Relaxed crystal structures

CoPdF4 (P21/c), relaxed in r2SCAN+U:
{"group": "P2_1/c", "cell": {"a": 5.794, "b": 4.883, "c": 5.815, "beta": 111.03}, "sites": [["Co", "2a", 0, 0, 0], ["Pd", "2d", 0.5, 0, 0.5], ["F", "4e", 0.8661, 0.3021, 0.1599], ["F", "4e", 0.3421, 0.1663, 0.1322]]}

HeCoF3 (I4/mcm), relaxed in r2SCAN+U:
{"group": "I4/mcm", "cell": {"a": 5.388, "c": 7.677}, "sites": [["He", "4a", 0, 0, 0.25], ["Co", "4d", 0, 0.5, 0], ["F", "4b", 0, 0.5, 0.25], ["F", "8h", 0.2421, 0.7421, 0]]}

HeCoF3 (I4/mcm), relaxed in HSE06:
{"group": "I4/mcm", "cell": {"a": 5.394, "c": 7.683}, "sites": [["He", "4a", 0, 0, 0.25], ["Co", "4d", 0, 0.5, 0], ["F", "4b", 0, 0.5, 0.25], ["F", "8h", 0.2416, 0.7416, 0]]}

HeCoF3 (P4/mbm), relaxed in r2SCAN+U:
{"group": "P4/mbm", "cell": {"a": 5.388, "c": 3.84}, "sites": [["He", "2b", 0, 0, 0.5], ["Co", "2d", 0, 0.5, 0], ["F", "2c", 0, 0.5, 0.5], ["F", "4g", 0.2419, 0.7419, 0]]}

HeCoF3 (I41/a), relaxed in r2SCAN+U:
{"group": "I4_1/a", "origin": 2, "cell": {"a": 7.279, "c": 10.201}, "sites": [["He", "8c", 0, 0, 0], ["Co", "8d", 0, 0, 0.5], ["F", "8e", 0, 0.25, 0.4373], ["F", "16f", 0.181, 0.0634, 0.6193]]}
